Relaxed structures from a DFT study of these cases:
- an O vacancy with added 2 H near the interface of amorphous Al2O3 on amorphous InGaZnO4
- an O vacancy near the interface of amorphous Al2O3 on amorphous InGaZnO4

They can include metastable forms and reference structures, such as a clean host or a free molecule. Learned potentials proposed many of the starting structures, and made any amorphous part.

A periodic cell (Al52Ga20H2In20O157Zn20, charge +4), relaxed in r2SCAN:
271
Lattice="11 0 0 0 11 0 0 0 25.6374" pbc="T T T"
O 7.527 9.565 0.182
O 0.582 10.014 0.219
In 9.499 9.849 0.441
Zn 6.813 0.299 0.514
In 2.612 3.94 0.482
Ga 8.462 4.242 0.525
Zn 3.527 0.534 0.616
O 5.768 7.252 0.761
Ga 5.609 5.331 0.945
O 5.708 3.309 1.115
In 3.656 7.581 1.105
In 0.131 6.226 1.164
O 1.485 7.774 1.234
O 3.807 5.462 1.306
O 3.424 9.796 1.522
O 3.134 2.172 1.64
O 9.085 2.941 1.65
O 9.138 5.71 1.591
Zn -0.001 2.933 1.687
O 0.492 1.031 1.841
Zn 1.546 9.644 1.928
O 1.049 4.471 2.158
O 5.906 0.371 2.257
Ga 5.783 2.189 2.509
O 8.982 10.511 2.491
O 6.237 5.491 2.909
H 7.043 4.979 3.065
Ga 10.506 0.259 3.173
O 4.479 7.808 3.169
In 4.621 9.969 3.224
Ga 2.848 1.975 3.416
Zn 8.88 2.785 3.534
Zn 9.302 5.956 3.556
O 0.248 6.547 3.562
O 0.559 9.737 3.643
O 7.131 2.145 3.792
O 4.59 2.636 3.898
O 3.152 0.259 4.043
Ga 1.272 4.837 3.956
In 7.601 0.05 4.139
Zn 4.915 4.59 4.088
In 6.288 7.4 4.31
O 6.32 9.441 4.31
O 1.599 2.907 4.373
O 3.103 5.11 4.458
Zn 3.423 6.951 4.486
Ga 0.615 8.051 4.521
O 9.977 1.333 4.561
O 9.518 4.262 4.554
O 8.113 6.718 4.995
Zn 1.945 10.337 5.11
O 2.365 8.384 5.152
H 9.673 9.677 5.249
Ga 5.65 2.307 5.531
Zn 10.932 2.937 5.599
O 6.148 4.14 5.592
O 8.916 10.045 5.728
O 6.604 0.804 5.915
O 0.863 4.923 5.851
O 4.953 6.826 5.949
O 10.719 8.107 6.089
In 8.296 4.705 6.167
In 2.661 3.861 6.32
O 4.029 2.175 6.536
O 0.907 10.63 6.719
In 8.726 8.072 6.924
In 9.956 0.577 7.011
Zn 0.286 6.338 7.002
O 1.285 2.445 7.144
O 9.528 2.689 7.064
In 3.764 8.106 7.09
Zn 2.612 0.848 7.176
O 4.012 10.205 7.237
Zn 5.56 5.307 7.378
O 9.398 6.09 7.487
O 1.763 7.462 7.744
O 6.92 8.677 7.727
In 6.315 10.743 7.673
Ga 0.748 9.07 7.805
O 3.892 4.417 7.885
O 7.295 4.383 7.945
O 8.344 0.324 8.336
Ga 4.324 2.665 8.515
O 5.955 1.795 8.577
In 7.953 2.492 8.628
O 10.057 8.849 8.565
In 0.17 3.084 8.845
O 3.255 1.079 9.058
O 4.132 8.263 9.14
O 10.822 0.985 9.154
Zn 8.43 5.445 9.179
O 5.776 6.111 9.203
Ga 3.787 10.135 9.237
O 1.841 9.672 9.292
O 9.379 3.771 9.708
Zn 2.147 7.605 9.748
In 6.253 8.123 9.701
O 5.635 10.34 9.74
Zn 1.504 0.46 9.971
O 1.633 3.923 9.991
O 8.215 7.068 10.233
Ga 9.909 7.895 10.199
O 4.458 3.398 10.308
In 9.32 0.134 10.395
Ga 4.642 5.266 10.368
O 0.386 6.878 10.429
Zn 5.953 1.208 10.533
O 7.864 1.646 10.647
O 3.136 6.351 10.819
Ga 2.821 2.998 11.159
O 9.675 9.336 11.339
O 2.049 1.392 11.513
In 1.165 5.31 11.66
O 3.379 9.337 11.732
In 9.101 2.946 11.781
O 5.406 5.89 12.008
Ga 4.215 7.475 11.983
O 5.889 8.453 11.987
Zn 7.471 6.357 12.056
O 5.148 1.19 12.246
O 10.09 0.975 12.263
O 10.954 3.618 12.31
O 8.126 4.638 12.452
Zn 4.942 10.296 12.467
O 2.798 4.151 12.56
Ga 0.833 1.272 12.868
Ga 9.789 8.969 13.174
Ga 2.259 9.106 13.229
O 8.301 7.783 13.279
Zn 4.334 4.816 13.446
O 0.528 8.283 13.389
O 3.207 7.365 13.479
Ga 5.972 1.988 13.654
O 7.859 2.172 13.701
O 0.519 5.621 13.656
O 1.526 10.783 13.725
Ga 6.694 8.471 13.825
O 5.893 3.791 13.972
Al 0.02 3.99 14.111
Al 7.72 4.097 14.085
O 6.25 10.228 14.065
O 0.652 2.296 14.36
Al 0.638 7.014 14.649
O 9.534 10.034 14.644
In 9.335 1.134 14.87
O 9.38 3.812 14.884
O 7.435 5.622 15.043
O 3.141 9.3 15
O 5.703 7.638 15.228
O 4.116 5.717 15.291
Al 3.634 7.558 15.291
O 5.337 1.476 15.356
Al 1.959 10.524 15.451
O 10.226 7.31 15.642
O 3.058 3.402 15.738
O 1.978 6.805 15.733
Al 6.188 10.96 15.681
Al 5.799 5.761 15.839
O 0.678 4.255 15.963
Al 2.459 5.063 16.032
Al 8.656 6.549 15.996
Al 1.388 2.515 16.052
O 7.819 0.383 16.229
O 2.271 1.016 16.245
Al 9.859 9.045 16.192
O 0.571 9.717 16.244
O 8.158 8.287 16.288
Al 4.601 2.8 16.369
O 10.51 1.912 16.572
Al 9.774 3.617 16.695
O 5.73 4.155 16.749
O 5.56 9.773 16.8
Al 6.528 8.247 16.939
O 8.939 5.223 17.186
O 8.056 2.891 17.262
O 3.95 7.703 17.262
O 6.631 6.42 17.393
Al 7.257 4.421 17.614
O 2.826 10.248 17.732
Al 7.871 1.23 17.777
O 2.513 5.221 17.813
O 4.329 2.005 17.917
Al 4.231 9.331 17.855
Al 1.1 9.666 17.927
O 1.555 2.614 18.008
Al 2.683 1.108 18.094
O 10.114 9.14 18.235
Al 2.706 6.904 18.271
O 10.346 3.583 18.497
O 1.375 8.039 18.486
O 6.485 0.569 18.65
Al 10.878 1.814 18.56
Al 1.162 4.322 18.63
O 0.883 0.235 18.727
O 9.302 0.862 18.728
O 6.768 8.537 18.721
O 0.165 5.821 18.87
Al 10.719 7.526 19.139
Al 9.482 5.13 19.162
Al 7.228 6.827 19.162
O 7.516 4.814 19.334
O 8.979 6.926 19.311
Al 5.16 1.586 19.474
Al 9.447 10.289 19.475
O 4.581 9.361 19.65
Al 6.402 10.012 19.791
O 3.327 0.975 19.879
O 3.42 6.769 19.907
O 1.834 4.208 20.34
O 0.422 1.885 20.399
O 5.976 6.405 20.379
O 6.111 2.822 20.497
O 8.039 10.2 20.493
Al 1.019 0.2 20.576
Al 4.871 7.778 20.72
Al 6.251 4.646 20.821
O 10.548 10.222 20.799
O 5.571 0.393 20.876
O 9.828 4.834 20.903
O 0.159 7.644 20.891
O 2.151 9.782 20.859
Al 3.805 10.569 20.885
Al 2.951 5.437 20.979
Al 1.157 3.011 21.467
O 6.229 8.798 21.468
O 4.385 4.583 21.616
Al 10.991 6.022 21.655
Al 1.822 8.112 21.672
Al 6.673 1.675 21.898
O 3.658 8.082 22.038
O 1.762 6.207 22.053
Al 7.62 9.649 22.118
O 7.341 4.855 22.333
Al 9.088 4.14 22.379
O 0.848 0.367 22.529
O 8.369 2.364 22.487
O 2.579 2.492 22.5
Al 10.772 9.91 22.497
O 0.053 3.649 22.692
O 3.81 10.926 22.705
Al 4.103 3.368 22.875
O 6.941 0.074 22.992
O 9.171 9.156 22.972
O 5.589 2.422 23.115
O 9.927 6.043 23.098
Al 2.38 0.837 23.206
O 0.877 8.709 23.213
Al 6.754 5.791 23.716
Al 4.201 7.807 23.662
Al 5.295 10.765 23.664
O 5.156 6.382 23.771
Al 9.386 7.529 23.806
Al 8.746 1.937 24.2
O 7.68 7.264 24.181
O 5.348 9.085 24.251
Al 0.129 4.005 24.384
O 9.335 3.723 24.534
O 4.077 3.539 24.653
O 2.883 7.986 24.791
O 2.195 0.696 24.896
O 9.882 0.719 24.873
Al 5.637 2.562 24.991
Al 1.153 8.432 25.002
O 5.103 0.772 25.141
O 7.356 1.963 25.244
O 1.045 5.264 25.171
Al 6.581 8.229 25.206
O 6.934 4.874 25.284
O 10.324 7.864 25.289
O 0.732 2.722 25.457
Al 0.581 0.891 25.587

A periodic cell (Al52Ga20H2In20O157Zn20, charge +4), relaxed in r2SCAN:
271
Lattice="11 0 0 0 11 0 0 0 25.6374" pbc="T T T"
O 7.539 9.565 0.085
In 9.546 9.748 0.112
O 0.628 9.991 0.125
Ga 8.008 3.576 0.249
Zn 6.698 0.194 0.474
In 2.574 3.974 0.471
Zn 3.569 0.533 0.659
O 5.8 7.329 0.765
O 5.902 3.247 1.029
Ga 5.716 5.423 1.113
In 3.673 7.583 1.113
O 3.856 5.455 1.248
O 1.485 7.751 1.186
In 0.123 6.229 1.269
O 3.41 9.765 1.515
O 3.097 2.226 1.643
H 8.472 6.244 1.605
O 0.276 1.022 1.728
Zn 10.961 2.946 1.652
O 9.125 3.595 1.658
Zn 1.539 9.603 1.878
O 5.542 0.455 1.971
O 9.21 6.678 2.048
O 1.016 4.479 2.198
O 9.128 10.26 2.224
Ga 5.771 2.176 2.501
H 8.564 9.558 2.587
O 6.321 5.543 2.917
Ga 10.509 0.177 3.153
O 4.473 7.864 3.195
In 4.701 9.981 3.196
Ga 2.886 2.014 3.441
Zn 8.764 2.948 3.455
O 7.209 1.919 3.602
O 0.644 9.766 3.627
O 0.408 6.572 3.664
O 4.636 2.68 3.9
Zn 9.448 6.101 3.897
O 6.644 9.471 3.91
O 3.244 0.291 4.038
Ga 1.33 4.821 4.005
Zn 5.059 4.66 4.054
In 6.381 7.373 4.112
O 9.795 1.334 4.335
O 1.561 2.868 4.378
O 3.163 5.081 4.505
In 7.785 0.134 4.603
O 9.493 4.264 4.629
Zn 3.496 6.938 4.551
Ga 0.712 8.118 4.595
Zn 2.054 10.383 5.135
O 8.105 6.806 5.159
O 2.47 8.435 5.194
Ga 5.52 2.337 5.62
Zn 10.867 2.848 5.635
O 6.154 4.099 5.636
O 0.848 4.885 5.88
O 5.046 6.86 5.934
O 8.965 10.097 5.936
O 6.459 0.846 6.02
In 8.238 4.783 6.195
O 10.826 8.068 6.156
In 2.631 3.89 6.392
O 3.937 2.179 6.582
O 1.007 10.615 6.754
In 8.753 8.175 6.872
Zn 0.299 6.304 7.043
O 9.533 2.475 7.097
In 3.876 8.111 7.13
O 1.265 2.447 7.184
In 9.964 0.364 7.28
Zn 2.569 0.839 7.266
O 4.082 10.21 7.322
Zn 5.569 5.33 7.398
O 9.407 6.134 7.518
O 1.858 7.402 7.754
O 6.924 8.701 7.793
Ga 0.822 8.996 7.756
In 6.302 10.751 7.807
O 3.912 4.425 7.927
O 7.314 4.388 7.98
O 8.276 0.302 8.56
O 5.937 1.83 8.616
In 7.956 2.491 8.649
Ga 4.291 2.669 8.567
O 10.121 8.912 8.557
In 0.17 3.037 8.881
O 3.237 1.086 9.119
Zn 8.47 5.477 9.184
O 5.795 6.098 9.232
O 4.18 8.251 9.197
O 10.798 0.95 9.301
O 1.873 9.634 9.3
Ga 3.796 10.117 9.314
O 9.392 3.777 9.705
Zn 2.164 7.584 9.744
In 6.289 8.113 9.732
O 5.606 10.382 9.878
Zn 1.498 0.376 10.034
O 1.638 3.911 10.001
Ga 9.933 7.95 10.179
O 8.247 7.096 10.256
O 4.452 3.388 10.357
Ga 4.643 5.258 10.38
O 0.387 6.897 10.428
In 9.236 0.184 10.561
Zn 5.907 1.312 10.579
O 7.822 1.741 10.736
O 3.131 6.337 10.835
Ga 2.798 2.982 11.187
O 9.7 9.358 11.376
O 1.998 1.386 11.538
In 1.176 5.328 11.655
O 3.382 9.34 11.737
In 9.089 3.025 11.797
O 5.397 5.894 12.019
Ga 4.214 7.476 11.983
O 5.9 8.439 12.003
Zn 7.464 6.383 12.056
O 5.091 1.216 12.285
O 10.938 3.663 12.304
Zn 4.984 10.302 12.409
O 10.025 1.014 12.45
O 8.085 4.668 12.479
O 2.783 4.147 12.575
Ga 0.827 1.268 12.92
Ga 9.796 8.936 13.199
Ga 2.27 9.108 13.237
O 8.3 7.771 13.303
Zn 4.311 4.833 13.446
O 0.54 8.276 13.402
O 3.212 7.369 13.487
Ga 5.928 2.017 13.676
O 7.804 2.205 13.744
O 0.577 5.625 13.676
O 1.507 10.769 13.748
Ga 6.692 8.469 13.834
O 5.856 3.817 14.014
Al 0.033 4.011 14.107
Al 7.697 4.1 14.105
O 6.257 10.229 14.053
O 0.746 2.372 14.344
Al 0.653 7.019 14.668
O 9.523 10.003 14.661
In 9.295 1.104 14.816
O 9.389 3.838 14.865
O 3.147 9.3 15.01
O 7.422 5.612 15.071
O 5.7 7.634 15.234
O 4.103 5.721 15.302
Al 3.639 7.56 15.295
O 5.314 1.469 15.37
Al 1.953 10.508 15.467
O 10.226 7.295 15.644
O 3.05 3.408 15.748
Al 6.175 10.956 15.666
Al 5.784 5.748 15.846
O 1.982 6.82 15.768
Al 1.391 2.521 16.043
O 0.667 4.265 16.004
Al 2.454 5.067 16.037
Al 8.658 6.536 15.996
O 7.804 0.37 16.217
O 2.258 1.009 16.241
Al 9.853 9.028 16.2
O 8.156 8.266 16.305
O 0.57 9.688 16.25
Al 4.588 2.8 16.368
O 10.497 1.899 16.522
Al 9.773 3.608 16.67
O 5.709 4.15 16.769
O 5.559 9.771 16.797
Al 6.519 8.236 16.937
O 8.044 2.884 17.241
O 8.929 5.212 17.191
O 3.957 7.703 17.264
O 6.61 6.413 17.404
Al 7.247 4.41 17.608
O 2.812 10.233 17.726
Al 7.862 1.223 17.755
O 2.518 5.214 17.818
Al 4.227 9.331 17.842
O 4.301 1.991 17.904
Al 1.089 9.642 17.932
O 1.54 2.598 18
Al 2.663 1.094 18.075
O 10.113 9.121 18.239
Al 2.703 6.901 18.253
Al 10.867 1.803 18.539
O 10.332 3.561 18.476
O 1.367 8.021 18.504
O 6.476 0.57 18.647
Al 1.146 4.313 18.594
O 0.867 0.221 18.713
O 9.295 0.852 18.706
O 6.761 8.533 18.721
O 0.148 5.802 18.854
Al 9.467 5.11 19.141
Al 10.706 7.501 19.147
Al 7.222 6.82 19.15
O 7.497 4.803 19.329
O 8.968 6.911 19.312
Al 5.129 1.579 19.444
Al 9.457 10.286 19.459
O 4.583 9.366 19.639
Al 6.405 10.013 19.774
O 3.311 0.952 19.863
O 3.424 6.773 19.89
O 1.826 4.205 20.31
O 0.416 1.871 20.388
O 6.051 2.835 20.443
O 5.984 6.416 20.387
O 8.046 10.189 20.471
Al 1.024 0.192 20.556
Al 4.874 7.781 20.705
Al 6.233 4.649 20.798
O 2.132 9.75 20.821
O 10.55 10.214 20.793
O 5.571 0.398 20.875
O 9.806 4.789 20.875
Al 2.952 5.428 20.939
O 0.142 7.583 20.903
Al 3.776 10.54 20.856
Al 1.176 2.997 21.438
O 6.223 8.828 21.473
O 4.383 4.592 21.592
Al 0.015 5.925 21.642
Al 1.821 8.072 21.639
Al 6.635 1.686 21.794
O 1.782 6.18 22.042
O 3.657 8.081 22.013
Al 7.651 9.641 22.093
O 8.341 2.296 22.272
Al 9.054 4.102 22.344
O 7.316 4.816 22.327
O 2.603 2.468 22.447
O 0.883 0.351 22.516
Al 10.819 9.89 22.478
O 0.114 3.689 22.658
O 3.8 10.901 22.661
Al 4.091 3.376 22.837
O 7.009 0.091 22.988
O 9.202 9.14 22.961
O 5.599 2.443 23.071
O 9.92 5.952 23.079
Al 2.405 0.839 23.204
O 0.913 8.681 23.18
Al 4.199 7.787 23.631
Al 5.311 10.727 23.559
Al 6.76 5.782 23.706
O 5.174 6.387 23.741
Al 9.403 7.465 23.724
Al 8.716 1.741 23.919
O 7.691 7.274 24.11
O 5.345 9.078 24.194
O 9.236 3.548 24.33
Al 0.019 3.997 24.366
O 4.023 3.489 24.625
O 9.894 0.631 24.674
O 2.906 7.929 24.776
O 2.235 0.756 24.904
Al 5.523 2.494 24.922
O 5.093 0.74 25.018
Al 1.187 8.369 24.964
O 7.403 1.924 25.149
Al 6.575 8.222 25.133
O 0.912 5.246 25.225
O 10.351 7.806 25.188
O 6.979 4.993 25.323
O 0.646 2.709 25.418
Al 0.578 0.877 25.52

A periodic cell (Al52Ga20H2In20O157Zn20, charge +2), relaxed in r2SCAN:
271
Lattice="11 0 0 0 11 0 0 0 25.6374" pbc="T T T"
O 0.711 10.126 0.038
In 2.457 3.766 0.38
O 7.543 9.216 0.384
O 5.706 7.015 0.637
Zn 3.462 0.566 0.691
H 8.658 6.174 0.662
Zn 6.723 10.843 0.883
Ga 5.527 5.128 1.005
In 3.619 7.463 1.005
O 5.739 3.111 1.099
O 3.698 5.291 1.226
O 1.513 7.832 1.158
In 0.251 6.219 1.352
O 10.986 1.128 1.529
Zn 10.696 3.022 1.505
O 8.865 3.648 1.453
In 9.2 8.674 1.523
O 8.993 6.37 1.552
O 3.403 9.85 1.568
O 2.942 2.185 1.725
Zn 1.491 9.747 1.766
O 0.782 4.392 2.303
O 5.726 0.288 2.466
O 8.648 10.59 2.487
Ga 5.87 2.13 2.595
Zn 8.149 4.931 2.724
O 6.244 5.403 2.845
Ga 10.281 0.29 2.962
O 4.206 7.659 3.038
O 0.474 9.874 3.44
Ga 2.824 2.058 3.526
In 4.22 9.88 3.493
O 7.356 2.014 3.641
O 0.856 6.719 3.574
Ga 10.606 8.158 3.842
O 4.63 2.674 3.905
Ga 1.247 4.851 4.031
Zn 4.862 4.666 4.054
Zn 2.688 7.173 4.143
O 2.937 0.393 4.226
In 5.901 7.243 4.213
In 7.301 10.878 4.156
Zn 8.933 2.709 4.311
O 9.226 4.59 4.289
H 8.525 7.001 4.435
O 5.989 9.291 4.409
O 10.286 1.328 4.483
O 1.682 3.029 4.574
O 3.106 5.276 4.598
Zn 1.585 10.252 5.033
O 7.823 6.952 5.106
O 2.898 8.823 5.091
Ga 5.541 2.433 5.616
O 6.143 4.193 5.569
O 8.661 10.079 5.565
O 10.608 8.189 5.682
O 6.459 0.904 5.871
Zn 0.128 3.024 5.888
O 0.763 4.981 5.913
In 8.261 4.932 6.081
O 5.091 6.836 6.131
In 9.786 0.54 6.451
O 9.285 2.716 6.537
In 2.704 4.135 6.463
O 3.975 2.363 6.639
Zn 0.257 6.646 6.694
In 8.73 8.339 6.776
O 0.849 10.811 6.766
In 3.877 8.326 6.883
Zn 2.607 0.984 7.184
O 4.114 10.43 7.287
O 1.337 2.658 7.389
O 9.373 6.342 7.379
Zn 5.616 5.466 7.451
O 1.73 7.729 7.587
In 6.334 10.863 7.652
O 7.364 4.5 7.896
O 7.042 8.879 7.874
Ga 0.841 9.344 7.933
O 8.486 0.483 8.121
O 3.976 4.547 8.057
In 8.067 2.583 8.459
O 6.046 1.907 8.574
Ga 4.367 2.756 8.601
O 10.118 9.048 8.596
O 4.179 8.35 9.005
O 3.291 1.206 9.142
Zn 8.539 5.554 9.071
In 0.371 3.109 9.212
Ga 3.864 10.247 9.184
O 5.922 6.176 9.322
O 1.955 9.786 9.38
O 10.981 1.11 9.604
O 9.444 3.792 9.552
Zn 2.301 7.595 9.553
In 6.276 8.207 9.71
O 5.662 10.448 9.796
In 9.347 10.96 10.008
O 1.931 3.972 10.122
Zn 1.672 0.483 10.242
O 8.364 7.095 10.242
Ga 10.037 7.91 10.155
O 4.643 3.432 10.418
Ga 4.751 5.31 10.423
O 0.542 6.927 10.36
Zn 6.074 1.311 10.537
O 8.029 1.527 10.554
O 3.251 6.449 10.796
Ga 3.037 2.994 11.335
O 9.819 9.399 11.288
In 1.366 5.411 11.655
O 2.205 1.431 11.774
In 9.122 2.817 11.766
O 5.904 8.548 11.941
O 3.38 9.397 11.86
Zn 7.568 6.312 11.99
Ga 4.25 7.564 12.007
O 10.942 3.725 12.077
O 5.487 5.983 12.068
O 5.191 1.283 12.235
O 8.137 4.553 12.392
Zn 4.981 10.383 12.421
O 2.935 4.262 12.618
O 10.141 1.126 12.781
Ga 0.962 1.285 13.118
Ga 9.822 8.944 13.092
O 8.311 7.786 13.187
Ga 2.281 9.128 13.346
O 0.559 8.248 13.405
Zn 4.423 4.974 13.503
O 3.27 7.35 13.517
Ga 5.943 2.064 13.693
O 7.809 2.203 13.738
O 0.629 5.578 13.658
Al 10.986 3.982 13.848
Ga 6.71 8.473 13.77
O 1.493 10.749 13.949
O 5.911 3.86 14.034
O 6.25 10.229 14.049
Al 7.768 4.097 14.065
O 1.009 2.642 14.326
O 9.5 9.94 14.572
Al 0.659 6.964 14.658
In 9.301 1.062 14.803
O 9.483 3.866 14.811
O 7.479 5.612 15.032
O 3.112 9.244 15.104
O 5.757 7.645 15.212
Al 3.668 7.526 15.338
O 5.332 1.474 15.372
O 4.165 5.72 15.381
O 10.212 7.229 15.597
O 1.994 6.771 15.744
Al 1.943 10.433 15.695
Al 6.183 10.948 15.666
O 3.075 3.413 15.847
Al 5.861 5.7 15.864
Al 9.836 8.973 16.035
Al 1.391 2.54 16.104
Al 2.494 5.063 16.118
Al 8.654 6.488 16.071
O 7.831 0.281 16.223
O 2.23 1.013 16.304
O 10.535 1.884 16.396
Al 4.598 2.768 16.425
O 0.702 4.269 16.41
O 8.206 8.256 16.355
O 0.453 9.662 16.401
Al 9.858 3.58 16.676
O 5.765 4.101 16.8
O 5.534 9.777 16.795
Al 6.529 8.249 16.923
O 8.091 2.764 17.19
O 8.923 5.121 17.189
O 3.985 7.693 17.278
O 6.674 6.42 17.366
Al 7.318 4.261 17.628
O 2.709 10.157 17.681
Al 7.92 1.125 17.777
Al 4.194 9.336 17.843
O 4.277 1.901 17.915
O 2.612 5.233 17.877
O 1.523 2.531 18.12
Al 0.969 9.566 18.119
Al 2.613 1.033 18.154
Al 2.774 6.897 18.328
Al 1.144 4.324 18.485
O 10.262 3.469 18.559
O 1.386 7.924 18.564
O 10.201 9.069 18.615
O 6.499 0.526 18.667
O 6.79 8.523 18.702
O 9.336 0.8 18.775
Al 10.897 1.793 18.756
O 0.866 0.189 18.886
O 0.098 5.72 18.89
Al 7.231 6.81 19.119
O 7.493 4.664 19.339
Al 9.465 5.014 19.282
Al 10.706 7.407 19.287
Al 5.079 1.456 19.442
O 8.948 6.8 19.369
O 4.588 9.336 19.619
Al 9.509 10.293 19.685
Al 6.414 9.961 19.787
O 3.366 0.804 19.891
O 3.519 6.763 19.924
O 1.89 4.266 20.259
O 5.987 6.375 20.306
O 5.919 2.785 20.399
O 0.442 1.9 20.541
O 8.016 10.16 20.533
Al 6.13 4.614 20.707
Al 4.887 7.748 20.706
Al 0.991 0.182 20.773
O 2.05 9.714 20.841
O 5.593 0.305 20.916
Al 2.982 5.463 20.975
O 0.126 7.43 21.008
Al 3.748 10.366 20.984
O 9.745 4.72 21.069
O 10.451 10.373 21.13
Al 1.359 3.055 21.427
O 6.247 8.721 21.45
O 4.409 4.582 21.6
Al 6.496 1.662 21.702
Al 1.678 8.141 21.759
Al 0.159 5.779 21.863
O 3.692 8.328 21.968
O 1.956 6.321 22.112
Al 7.657 9.484 22.113
O 8.193 2.122 22.177
Al 8.742 3.867 22.236
O 7.163 4.721 22.228
O 2.771 2.429 22.349
O 1.075 0.379 22.606
O 0.636 4.069 22.629
O 3.887 10.89 22.811
Al 4.166 3.36 22.857
Al 10.665 10.18 22.896
O 9.101 9.006 23
O 5.582 2.281 23.104
O 7.082 10.948 23.116
Al 2.534 0.927 23.285
O 0.77 8.77 23.264
O 10.304 6.075 23.394
O 5.177 6.479 23.543
Al 6.677 5.693 23.631
Al 4.192 7.883 23.578
Al 8.389 1.122 23.689
Al 5.369 10.725 23.763
Al 9.485 7.511 23.896
O 9.225 3.83 23.974
O 9.951 0.444 24.104
Al 10.979 4.331 24.22
O 7.764 7.003 24.255
O 5.439 9.035 24.259
O 4.061 3.428 24.629
O 2.89 8.027 24.72
O 2.215 1.104 24.961
O 7.489 1.858 25.045
Al 5.616 2.469 24.995
Al 1.125 8.503 25.021
O 6.662 4.585 25.053
O 0.315 2.796 25.241
Al 6.586 8.023 25.165
O 5.221 0.67 25.279
O 1.039 5.235 25.334
Al 0.408 0.907 25.357
O 10.326 7.865 25.432
Ga 8.169 3.528 25.457
